Relaxed structures: amorphous Ge32Te35S33

A learned potential made each cell by melting and quenching, and DFT then relaxed it at 0 K.

A cell of the glass, with its volume free (32 Ge, 33 S and 35 Te atoms), relaxed in r2SCAN+rVV10:
100
Lattice="14.5377 0 0 0 14.5377 0 0 0 14.5377" pbc="T T T"
Ge 1.087 10.269 0.018
Te 9.657 8.813 0.109
Ge 5.936 2.565 0.49
S 7.589 3.986 0.622
S 1.462 4.552 0.557
S 5.06 10.696 0.745
Te 6.839 0.068 0.761
S 14.361 1.256 0.843
S 6.121 7.079 0.989
Te 10.768 3.286 1.121
Te 12.888 6.83 1.328
Te 2.88 0.758 1.823
Ge 0.2 3.229 1.845
Te 1.045 6.601 1.788
Ge 7.91 8.043 1.922
Ge 12.689 4.486 2.395
Te 13.029 12.057 2.549
Te 4.616 2.881 2.681
Te 0.851 10.607 2.7
Ge 7.288 4.084 2.942
Ge 5.214 10.181 2.924
S 3.447 8.805 3.03
Te 9.067 6.187 3.38
S 7.31 9.596 3.438
Te 8.972 2.112 3.661
S 1.26 2.767 3.79
Te 9.678 13.141 3.929
S 4.808 12.061 4.084
S 12.593 0.949 4.172
Te 11.831 9.405 4.287
S 4.518 6.042 4.555
Ge 13.608 13.526 4.629
Te 12.546 4.591 4.991
Ge 13.976 2.414 5.123
Ge 3.498 7.945 5.12
Te 1.663 13.851 5.07
Te 6.933 1.287 5.397
Ge 10.796 11.484 5.515
Ge 7.837 6.952 5.837
Ge 7.607 13.087 5.759
S 5.032 9.09 6.243
Ge 4.313 11.214 6.169
S 4.022 3.15 6.368
S 7.294 4.742 6.396
Te 1.217 7.974 6.392
Ge 5.113 5.065 6.477
Ge 11.036 8.569 6.632
Te 1.78 11.602 6.733
Te 12.68 12.673 6.881
Te 1.054 5.306 6.993
S 10.013 6.514 6.995
Te 0.513 1.523 7.348
Te 9.271 10.34 7.312
Ge 8.137 1.661 7.749
S 4.254 0.077 7.757
S 5.741 11.636 7.828
Te 10.441 2.876 7.96
S 12.779 8.5 8.036
Ge 4.457 2.201 8.349
S 4.661 6.211 8.332
Te 8.594 13.739 8.303
Ge 2.762 5.195 8.985
Ge 5.76 13.536 9.198
Te 13.777 3.211 9.251
Ge 9.695 6.778 9.267
S 7.783 7.923 9.543
Te 6.622 2.692 9.623
S 3.044 3.121 9.825
Te 4.109 9.458 9.802
Ge 11.654 8.133 9.952
Te 9.97 4.355 10.21
Te 11.928 13.774 10.428
Te 1.399 0.16 10.866
Ge 13.522 1.211 10.921
S 2.101 6.203 10.865
S 0.329 10.54 10.925
S 11.239 10.041 11.087
Ge 3.896 7.404 11.465
Te 3.942 11.564 11.524
Te 13.271 7.05 11.605
S 5.628 5.946 11.697
Ge 7.289 7.407 11.701
Ge 1.376 12.274 11.889
Ge 4.802 0.802 11.965
Ge 13.205 9.611 12.154
S 9.057 1.466 12.357
Te 8.545 12.323 12.372
Ge 10.352 14.164 12.413
S 12.614 2.564 12.491
Ge 7.261 0.078 12.566
S 6.613 9.357 12.56
S 4.88 2.801 13.104
Te 9.316 6.566 13.146
S 3.347 7.921 13.581
S 1.091 12.618 14.046
Ge 5.309 8.713 14.263
S 13.222 10.064 14.291
S 11.425 14.073 14.388
Ge 12.353 1.562 14.475
Te 4.243 13.828 14.462

A cell of the glass, with its volume free (32 Ge, 33 S and 35 Te atoms), relaxed in r2SCAN+rVV10:
100
Lattice="14.4953 0 0 0 14.4953 0 0 0 14.4953" pbc="T T T"
Ge 10.954 2.739 0.055
Ge 2.347 6.901 0.241
S 0.221 7.699 0.19
Te 6.482 3.84 0.533
Te 6.462 9.651 0.615
Ge 13.397 0.622 0.795
S 1.111 0.469 1.09
S 12.489 13.05 1.062
Te 4.573 11.565 1.211
Te 8.768 10.854 1.399
Te 9.605 0.734 1.479
Te 11.897 6.746 1.826
Ge 7.423 1.985 2.139
S 6.202 0.113 2.343
Te 0.04 4.161 2.288
Te 12.308 2.379 2.483
S 3.612 2.522 2.582
Te 3.029 6.251 2.632
Ge 1.458 2.055 2.662
S 13.264 10.263 2.772
Ge 0.805 11.436 2.958
Te 10.299 5.16 3.363
Ge 13.369 8.175 3.506
Te 8.107 6.913 3.595
Ge 4.601 0.835 3.705
S 2.329 9.834 3.682
Ge 1.353 7.862 3.844
S 3.419 13.45 3.952
Te 7.098 3.438 4.344
Te 6.173 9.681 4.326
Te 8.778 10.737 4.314
Ge 12.978 13.379 4.278
S 0.766 1.468 4.734
Ge 1.803 14.073 5.346
S 11.626 11.774 5.354
S 0.353 12.391 5.41
S 1.641 6.847 5.849
Te 12.229 7.914 5.839
S 12.25 0.6 5.914
Te 5.61 1.697 5.907
Te 8.534 14.082 6.219
Te 7.94 6.482 6.315
Te 5.2 6.23 6.467
Ge 10.958 13.387 6.718
S 12.905 3.794 6.873
Ge 6.449 10.183 6.877
Ge 14.488 7.794 7.041
Te 2.455 3.84 7.405
S 2.577 14.377 7.411
Te 8.892 10.152 7.639
S 5.634 12.092 7.579
Te 1.363 9.852 7.842
Ge 13.031 1.696 7.86
Ge 1.192 1.628 7.979
Te 9.191 1.769 8.1
Te 4.976 8.358 8.283
Ge 7.771 12.626 8.534
S 14.145 11.376 8.566
Ge 12.686 4.99 8.729
S 14.219 6.646 8.945
S 11.279 13.083 8.885
Te 10.365 6.244 9.036
S 6.858 4.331 9.128
Ge 11.133 0.761 9.734
Te 6.042 0.51 9.762
Ge 9.008 3.895 9.831
Ge 3.186 3.925 9.912
Te 7.099 7.975 10.103
S 11.738 9.445 10.261
Te 2.819 12.102 10.529
Ge 13.548 10.692 10.624
Te 1.754 1.689 10.685
Te 12.884 3.556 10.885
Ge 5.561 4.173 10.943
Ge 3.766 14.47 10.919
Te 1.736 5.738 11.132
S 0.673 9.279 11.308
Te 5.244 11.162 11.379
S 9.514 0.39 11.8
Ge 10.635 6.093 11.825
S 8.987 11.233 11.819
S 13.094 12.59 11.778
Te 5.541 6.637 11.932
Ge 7.333 0.701 12.089
S 9.016 4.295 12.134
Ge 10.59 9.759 12.146
Te 13.213 5.822 12.447
Ge 7.025 3.096 12.619
S 9.437 7.901 12.593
S 4.049 0.135 13.164
Ge 9.63 12.945 13.29
S 12.59 1.398 13.403
Te 2.859 4.702 13.463
Ge 1.116 9.39 13.482
Ge 5.163 12.701 13.477
S 3.223 8.682 13.675
S 7.254 13.604 13.757
Ge 13.185 11.766 13.853
S 11.974 9.89 13.954
S 0.862 11.403 14.355

A cell of the glass, with its volume free (32 Ge, 33 S and 35 Te atoms), relaxed in r2SCAN+rVV10:
100
Lattice="14.5953 0 0 0 14.5953 0 0 0 14.5953" pbc="T T T"
Te 8.064 10.543 0.239
S 2.572 9.506 0.255
Ge 14.022 5.252 0.533
Te 2.847 0.896 0.603
S 13.752 3.03 0.568
S 13.719 9.142 0.556
S 11.998 6.111 0.948
S 4.994 12.128 1.076
Te 9.93 2.663 1.556
Te 1.635 5.915 1.767
Ge 3.395 13.37 2.041
S 8.28 13.834 2.161
Te 1.063 12.304 2.317
Ge 12.425 2.718 2.354
Te 12.8 0.161 2.565
Te 5.433 5.688 2.566
Ge 8.229 4.841 2.762
Te 7.593 10.107 2.876
Ge 11.813 6.192 3.175
Ge 8.714 1.108 3.344
Te 4.831 3.107 3.301
Te 11.448 11.3 3.427
Te 9.453 7.138 3.495
Ge 7.011 12.58 3.564
Te 1.497 2.033 4.004
S 12.671 4.24 4.014
S 13.061 7.841 4.006
Ge 0.496 6.772 4.067
Te 2.001 8.957 4.261
Te 4.735 13.73 4.272
Ge 14.303 0.33 4.66
Ge 7.008 2.396 4.653
S 10.176 0.618 4.985
S 8.214 4.208 5.008
Ge 10.13 12.978 4.961
Ge 13.005 11.274 5.569
S 8.038 12.479 5.605
Te 0.629 12.691 5.751
S 13.165 1.3 6.383
S 10.264 9.416 6.507
Te 2.693 1.247 6.591
Ge 1.961 8.316 6.731
Te 6.243 1.064 6.827
Te 0.764 5.926 6.834
S 11.537 12.647 6.753
S 4.765 4.881 6.962
Te 11.164 5.587 7.02
Ge 13.359 9.55 7.412
S 7.583 7.164 7.532
S 4.059 8.268 7.531
Ge 13.158 7.059 7.728
Ge 9.727 7.62 7.677
Ge 0.316 1.385 7.754
Te 3.893 11.963 8.046
S 0.917 9.747 8.089
Ge 5.702 3.236 8.178
Ge 10.406 11.042 8.199
S 7.825 3.758 8.618
Ge 4.129 6.302 8.573
S 14.437 3.114 9.083
Te 3.844 14.55 9.086
Te 10.658 0.372 9.169
S 12.438 10.58 9.174
Te 7.739 11.497 9.337
Ge 7.575 5.845 9.4
S 2.278 5.727 9.619
Te 0.427 14.06 9.646
S 9.82 8.138 9.871
S 4.564 2.733 10.019
S 13.457 6.827 9.965
S 5.6 6.43 10.275
Te 5.017 10.985 10.337
S 7.127 1.002 10.806
Ge 11.414 6.932 10.848
Ge 12.593 14.319 10.805
Ge 0.294 1.919 10.952
Ge 9.105 0.015 11.188
Ge 3.552 4.574 11.198
S 10.82 4.813 11.292
Ge 8.605 4.992 11.57
Te 9.012 12.03 11.684
S 0.299 9.339 11.958
S 13.035 1.505 12.107
Ge 7.949 2.575 12.231
Te 3.047 12.479 12.173
Te 12.328 12.321 12.389
Te 1.774 3.147 12.613
S 11.394 8.203 12.684
S 9.695 1.3 12.928
S 14.329 5.958 13.009
Te 4.576 0.278 13.17
Ge 13.543 8.05 13.207
Te 6.046 9.252 13.466
Te 3.464 5.943 13.699
Te 8.079 6.283 13.804
Ge 0.664 10.255 13.966
Ge 4.105 10.899 14.051
Te 0.408 12.859 14.053
Te 6.374 2.577 14.359
Ge 5.774 5.171 14.536

A cell of the glass, with its volume free (32 Ge, 33 S and 35 Te atoms), relaxed in r2SCAN+rVV10:
100
Lattice="14.4225 0 0 0 14.4225 0 0 0 14.4225" pbc="T T T"
Te 5.837 3.423 0.028
Ge 7.57 11.173 0.432
Te 4.571 5.876 0.464
Ge 13.584 8.118 0.753
S 2.967 12.923 0.807
Ge 9.897 7.387 0.924
Te 11.823 5.537 1.022
Ge 2.786 10.551 1.153
Te 14.359 10.757 1.214
S 5.915 9.93 1.5
S 7.924 6.654 1.749
Te 10.669 9.753 1.662
Te 7.482 13.667 1.752
Te 11.596 1.318 1.851
Te 2.736 2.357 2.15
Te 10.182 3.561 2.523
Ge 6.897 8.391 2.801
Te 0.517 3.752 3.108
Te 14.212 7.851 3.432
S 0.259 14.165 3.517
Ge 4.353 13.136 3.635
Ge 13.498 1.642 3.69
Ge 12.585 5.58 3.689
S 5.086 7.624 3.889
Ge 11.721 8.755 3.89
Te 2.76 10.965 3.948
Ge 2.408 0.398 3.95
S 6.199 2.084 4.036
Te 10.968 12.668 3.994
Ge 8.3 12.756 4.058
S 8.309 9.19 4.317
Te 5.385 4.348 4.417
S 10.815 6.829 4.54
Ge 8.662 2.208 4.581
Ge 6.898 10.839 5.021
Ge 4.664 9.474 5.308
S 8.22 0.084 5.723
Te 11.588 10.632 5.714
S 2.38 1.804 5.774
Ge 6.017 0.748 5.953
Te 12.181 1.48 5.993
S 4.765 13.388 6.023
S 8.719 3.698 6.323
S 14.198 4.758 6.435
Ge 6.559 4.043 6.742
Te 0.562 12.871 6.766
S 1.409 7.778 7.137
S 7.764 11.389 7.078
S 8.905 7.886 7.225
Ge 1.82 0.601 7.572
Ge 13.527 2.973 7.609
S 3.122 4.588 7.596
S 5.718 2.128 7.651
Ge 1.208 5.701 7.828
S 6.448 5.737 8.184
Ge 7.896 9.583 8.342
S 12.38 7.384 8.518
Te 3.436 8.433 8.465
Te 12.175 13.267 8.727
S 0.638 1.984 8.905
Ge 4.304 5.976 8.853
S 11.918 3.707 8.991
Ge 10.223 7.673 9.005
Te 13.307 10.711 9.182
Te 1.587 11.885 9.238
Te 3.759 14.117 9.227
S 6.015 9.246 9.503
Te 7.987 13.897 9.518
Ge 12.856 5.572 9.769
S 0.634 5.513 9.977
S 9.482 5.823 10.024
Te 9.722 9.938 10.152
S 7.051 3.186 10.602
Ge 10.358 13.492 10.649
S 3.775 5.223 10.935
Ge 8.078 1.341 11.271
Te 10.671 1.522 11.595
Ge 6.619 9.428 11.827
Te 12.913 9.715 11.759
Te 2.762 0.604 11.872
S 6.963 6.428 11.942
S 12.495 5.846 11.97
Ge 10.27 5.984 12.093
Te 2.057 10.813 12.178
Ge 4.801 6.578 12.394
S 4.454 8.743 12.387
Ge 7.296 4.317 12.514
Te 6.04 12.087 12.648
Te 9.866 12.194 12.89
Te 13.182 13.893 12.936
S 9.821 7.913 13.139
Ge 14.185 11.555 13.143
Ge 3.53 12.816 13.065
Te 13.917 3.116 13.233
S 9.437 4.248 13.233
S 7.357 0.929 13.346
Te 1.215 7.349 13.575
Te 1.784 4.704 14.025
Ge 9.492 0.244 14.123
Te 0.816 0.933 14.377

A cell of the glass, with its volume free (32 Ge, 33 S and 35 Te atoms), relaxed in r2SCAN+rVV10:
100
Lattice="14.3993 0 0 0 14.3993 0 0 0 14.3993" pbc="T T T"
Te 6.723 0.113 0.015
Te 0.043 5.658 0.086
S 10.285 0.981 0.266
Ge 0.446 2.811 0.388
Te 1.82 9.42 0.687
Ge 5.535 10.292 0.74
Te 12.355 9.217 0.822
Te 1.504 13.793 0.808
S 10.953 4.665 1.505
S 3.592 6.355 1.487
Ge 6.169 12.58 1.677
Ge 11.073 2.448 1.783
Ge 6.151 6.49 1.811
Te 2.541 3.124 2.047
Te 10.022 8.738 2.191
S 13.357 2.262 2.264
Ge 14.094 0.006 2.568
Ge 2.084 7.67 2.576
Te 11.652 13.351 2.552
S 4.522 13.76 2.743
Te 14.197 10.469 2.777
Te 14.222 6.282 2.898
Te 8.508 12.387 2.998
S 6.351 4.634 3.21
Te 9.169 2.084 3.477
S 6.171 8.015 3.577
Ge 1.745 2.29 4.324
S 0.952 0.164 4.449
Ge 10.988 8.947 4.635
Te 12.23 11.549 4.599
Ge 4.012 12.65 4.595
Ge 6.103 6.168 4.779
Te 2.741 8.508 5.03
Te 1.781 11.319 4.983
S 11.053 4.819 5.149
S 5.664 11.249 5.225
S 0.276 3.71 5.263
S 8.836 9.52 5.279
Ge 7.417 12.655 5.299
S 6.501 0.406 5.613
Ge 10.4 2.724 5.633
Te 3.896 2.562 5.776
Te 3.714 5.814 5.8
Te 12.08 0.826 6.083
Te 14.063 7.227 6.114
S 7.788 5.955 6.238
Ge 4.214 -0.001 6.298
Ge 13.904 2.435 6.914
Ge 11.95 5.843 6.944
Ge 8.356 8.017 6.851
S 8.831 2.788 7.244
Ge 7.816 0.817 7.496
Te 8.871 12.803 7.485
S 1.094 1.008 7.609
S 6.524 9.098 7.637
Te 13.824 11.516 8.198
Te 4.229 12.737 8.325
Ge 1.036 6.607 8.39
Te 10.467 7.543 8.357
Te 12.625 3.948 8.64
Te 2.684 8.64 8.551
Te 2.504 4.421 8.675
S 6.31 1.591 8.978
S 5.682 6.22 9.406
Ge 6.43 8.293 9.707
Ge 0.883 0.89 9.813
Ge 1.041 10.235 9.768
S 13.089 0.454 10.218
S 8.685 4.591 10.228
Ge 12.669 12.635 10.246
Ge 2.716 13.608 10.247
Te 13.591 6.602 10.255
Ge 7.31 2.839 10.597
S 8.37 9.051 10.618
Te 10.19 12.596 10.74
Te 1.473 3.186 10.941
S 5.041 9.387 11.075
S 6.824 12.429 11.098
S 2.094 11.649 11.197
S 8.622 1.214 11.43
Ge 5.251 5.628 11.527
S 5.408 3.382 11.652
Te 0.099 8.8 11.72
Ge 6.945 10.314 11.843
S 3.884 0.222 11.869
Te 12.086 3.262 12.239
Ge 8.581 5.472 12.298
S 3.283 6.118 12.372
Te 13.584 11.801 12.685
Ge 5.398 13.161 12.695
S 6.781 6.679 12.775
Te 10.547 7.117 12.798
Ge 9.767 2.361 12.969
Te 14.146 0.198 13.299
Te 10.95 11.137 13.3
S 4.241 11.507 13.629
S 8.358 3.853 13.818
Ge 11.908 5.2 13.946
S 7.585 10.119 13.937
Ge 3.964 7.797 14.012

A cell of the glass, with its volume free (32 Ge, 33 S and 35 Te atoms), relaxed in r2SCAN+rVV10:
100
Lattice="14.47 0 0 0 14.47 0 0 0 14.47" pbc="T T T"
Te 4.252 4.918 0.036
S 5.091 13.321 0.007
Te 2.852 8.728 0.14
Te 10.736 1.179 0.198
Te 8.248 11.577 0.265
Te 5.496 9.38 0.703
Ge 3.063 12.712 0.713
Te 12 5.584 0.799
S 1.827 0.049 1.093
Ge 2.191 4.061 1.306
Te 7.8 6.26 1.426
Te 7.976 3.461 1.455
Te 11.349 9.009 1.736
Te 10.48 11.633 1.901
Ge 6.439 12.758 1.921
S 7.69 0.338 2.132
Te 0.47 5.747 2.312
Ge 11.659 1.548 2.634
S 13.921 1.636 2.717
S 3.285 11.676 2.708
S 14.074 12.69 2.773
S 2.757 2.733 3.065
S 0.523 9.375 3.336
Te 5.599 8.975 3.46
Ge 13.747 3.653 3.648
Ge 1.243 11.497 3.58
Te 11.187 3.93 3.729
Ge 6.649 1.03 3.942
S 4.581 0.133 4.053
Te 6.915 3.586 4.073
Te 10.859 14.145 4.185
Te 2.616 6.627 4.306
Ge 2.378 4.014 4.851
Ge 12.494 6.686 4.938
Ge 13.431 13.565 4.891
Te 6.689 10.998 4.994
Ge 0.251 8.044 5.112
Te 10.723 8.721 5.124
Te 9.072 6.554 5.502
S 0.302 3.728 5.654
S 1.819 11.966 5.737
Ge 5.469 13.319 5.665
S 7.437 -0.001 5.814
S 12.671 11.374 5.756
S 4.56 7.123 5.943
S 3.943 3.437 6.347
Ge 0.072 10.987 6.766
S 12.652 6.298 7.212
S 0.76 8.909 7.151
Ge 4.66 9.418 7.263
Te 1.9 0.43 7.4
S 10.551 3.422 7.431
Ge 10.545 5.697 7.501
Ge 4.255 13.857 7.791
S 13.209 1.178 7.868
Ge 4.019 6.065 7.914
S 10.595 13.48 7.913
Ge 2.631 2.867 8.133
S 6.239 5.495 8.077
Te 7.691 1.927 8.231
S 6.783 8.957 8.205
S 7.483 12.444 8.588
Te 1.408 5.105 8.858
Ge 12.015 2.763 8.989
S 4.021 11.964 9.015
Ge 12.49 13.876 8.99
Ge 5.639 0.805 9.313
S 3.696 8.134 9.263
Te 10.17 9.903 9.339
Te 14.332 11.973 9.295
S 9.668 6.471 9.36
Ge 9.524 12.391 9.543
Ge 6.259 4.563 10.053
Ge 5.78 8.394 10.089
Te 13.614 7.834 10.246
Ge 5.927 12.2 10.2
Te 4.153 2.755 10.31
S 7.92 3.141 10.327
Te 13.743 4.053 10.387
Ge 12.512 10.114 10.44
S 10.75 1.949 10.691
Ge 11.336 6.229 10.998
S 5.924 14.16 11.247
Ge 11.733 14.464 11.242
S 9.895 13.19 11.611
Te 1.538 0.023 11.743
Te 6.341 6.462 11.783
Te 6.054 10.289 11.873
Te 9.752 8.121 12.445
S 12.586 10.823 12.561
S 9.281 4.23 13.042
Te 13.359 0.164 13.239
Ge 11.525 3.45 13.242
Te 13.641 6.908 13.223
Te 1.965 11.109 13.462
Ge 11.994 8.926 13.647
Ge 2.414 1.331 13.809
S 0.964 3.033 14.22
Ge 9.673 6.117 14.157
Te 4.905 2.203 14.356
